Relaxed structures: ScNb2B4

Films of ScNb2B4 were cut with (010) or (100) faces. Each has the bulk's composition, and bare surfaces. Indices refer to the conventional cell of the ordered crystal (Immm). The in-plane lattice was held at the bulk's, and all atoms relaxed.

ScNb2B4 (Immm), relaxed in PBEsol:
{"group": "Immm", "cell": {"a": 3.116, "b": 3.354, "c": 14.114}, "sites": [["B", "4i", 0, 0, 0.4355], ["B", "4j", 0, 0.5, 0.1329], ["Nb", "4j", 0, 0.5, 0.315], ["Sc", "2a", 0, 0, 0]]}

The (010) surface of ScNb2B4 (Immm), 8.4 Å film, relaxed in r2SCAN:
35
Lattice="14.1913 0 0 0 3.1296 0 0 0 19.7081" pbc="T T F"
Sc 7.096 1.565 6.408
B 0.92 1.565 6.532
B 13.271 1.565 6.532
Nb 4.418 0 6.593
Nb 9.773 0 6.593
B 1.791 0 6.657
B 12.4 0 6.657
B 6.18 0 8.101
B 8.011 0 8.101
Nb 2.655 1.565 8.147
Nb 11.537 1.565 8.147
Sc 0 0 8.188
B 5.232 1.565 8.153
B 8.96 1.565 8.153
B 1.865 0 9.854
Nb 4.488 0 9.854
Nb 9.703 0 9.854
B 12.326 0 9.854
B 0.925 1.565 9.854
Sc 7.096 1.565 9.854
B 13.266 1.565 9.854
Sc 0 0 11.521
B 6.18 0 11.607
B 8.011 0 11.607
Nb 2.655 1.565 11.561
B 5.232 1.565 11.555
B 8.96 1.565 11.555
Nb 11.537 1.565 11.561
B 1.791 0 13.051
Nb 4.418 0 13.115
Nb 9.773 0 13.115
B 12.4 0 13.051
B 0.92 1.565 13.176
B 13.271 1.565 13.176
Sc 7.096 1.565 13.301

The (010) surface of ScNb2B4 (Immm), 8.4 Å film, relaxed in PBEsol:
35
Lattice="14.1143 0 0 0 3.1163 0 0 0 19.7081" pbc="T T F"
Sc 7.057 1.558 6.45
Nb 4.399 0 6.623
Nb 9.715 0 6.623
B 0.914 1.558 6.571
B 13.201 1.558 6.571
B 1.787 0 6.691
B 12.327 0 6.691
B 6.15 0 8.125
B 7.965 0 8.125
Sc 0 0 8.201
Nb 2.647 1.558 8.163
B 5.202 1.558 8.167
B 8.913 1.558 8.167
Nb 11.468 1.558 8.163
B 1.859 0 9.854
Nb 4.463 0 9.854
Nb 9.652 0 9.854
B 12.255 0 9.854
B 0.92 1.558 9.854
Sc 7.057 1.558 9.854
B 13.195 1.558 9.854
Sc 0 0 11.507
Nb 2.647 1.558 11.545
B 5.202 1.558 11.541
B 8.913 1.558 11.541
Nb 11.468 1.558 11.545
B 6.15 0 11.583
B 7.965 0 11.583
B 1.787 0 13.018
B 12.327 0 13.018
Nb 4.399 0 13.085
Nb 9.715 0 13.085
B 0.914 1.558 13.137
B 13.201 1.558 13.137
Sc 7.057 1.558 13.258

The (100) surface of ScNb2B4 (Immm), 7.8 Å film, relaxed in r2SCAN:
35
Lattice="14.1913 0 0 0 3.3864 0 0 0 19.2328" pbc="T T F"
Sc 7.096 1.693 6.35
Nb 2.588 0 6.489
Nb 11.603 0 6.489
B 5.138 0 6.63
B 9.053 0 6.63
B 0.927 1.693 6.555
B 13.264 1.693 6.555
Sc 0 0 8.017
B 6.184 0 8.025
B 8.008 0 8.025
B 1.9 1.693 8.049
Nb 4.428 1.693 7.999
Nb 9.763 1.693 7.999
B 12.291 1.693 8.049
Nb 2.635 0 9.616
B 5.232 0 9.616
B 8.959 0 9.616
Nb 11.556 0 9.616
B 0.917 1.693 9.616
Sc 7.096 1.693 9.616
B 13.274 1.693 9.616
Sc 0 0 11.216
B 6.184 0 11.208
B 8.008 0 11.208
B 1.9 1.693 11.184
Nb 4.428 1.693 11.234
Nb 9.763 1.693 11.234
B 12.291 1.693 11.184
B 5.138 0 12.602
B 9.053 0 12.602
Nb 2.588 0 12.743
Nb 11.603 0 12.743
B 0.927 1.693 12.678
B 13.264 1.693 12.678
Sc 7.096 1.693 12.883

The (100) surface of ScNb2B4 (Immm), 7.8 Å film, relaxed in PBEsol:
35
Lattice="14.1143 0 0 0 3.3542 0 0 0 19.2328" pbc="T T F"
Sc 7.057 1.677 6.375
Nb 2.584 0 6.508
Nb 11.53 0 6.508
B 5.108 0 6.639
B 9.006 0 6.639
B 0.917 1.677 6.573
B 13.198 1.677 6.573
Sc 0 0 8.029
B 6.15 0 8.032
B 7.964 0 8.032
Nb 4.403 1.677 8.013
Nb 9.711 1.677 8.013
B 1.894 1.677 8.054
B 12.22 1.677 8.054
Nb 2.622 0 9.616
B 5.199 0 9.616
B 8.916 0 9.616
Nb 11.492 0 9.616
B 0.91 1.677 9.616
Sc 7.057 1.677 9.616
B 13.204 1.677 9.616
Sc 0 0 11.204
B 6.15 0 11.201
B 7.964 0 11.201
B 1.894 1.677 11.179
Nb 4.403 1.677 11.22
Nb 9.711 1.677 11.22
B 12.22 1.677 11.179
B 5.108 0 12.594
B 9.006 0 12.594
Nb 2.584 0 12.724
Nb 11.53 0 12.724
B 0.917 1.677 12.66
B 13.198 1.677 12.66
Sc 7.057 1.677 12.858
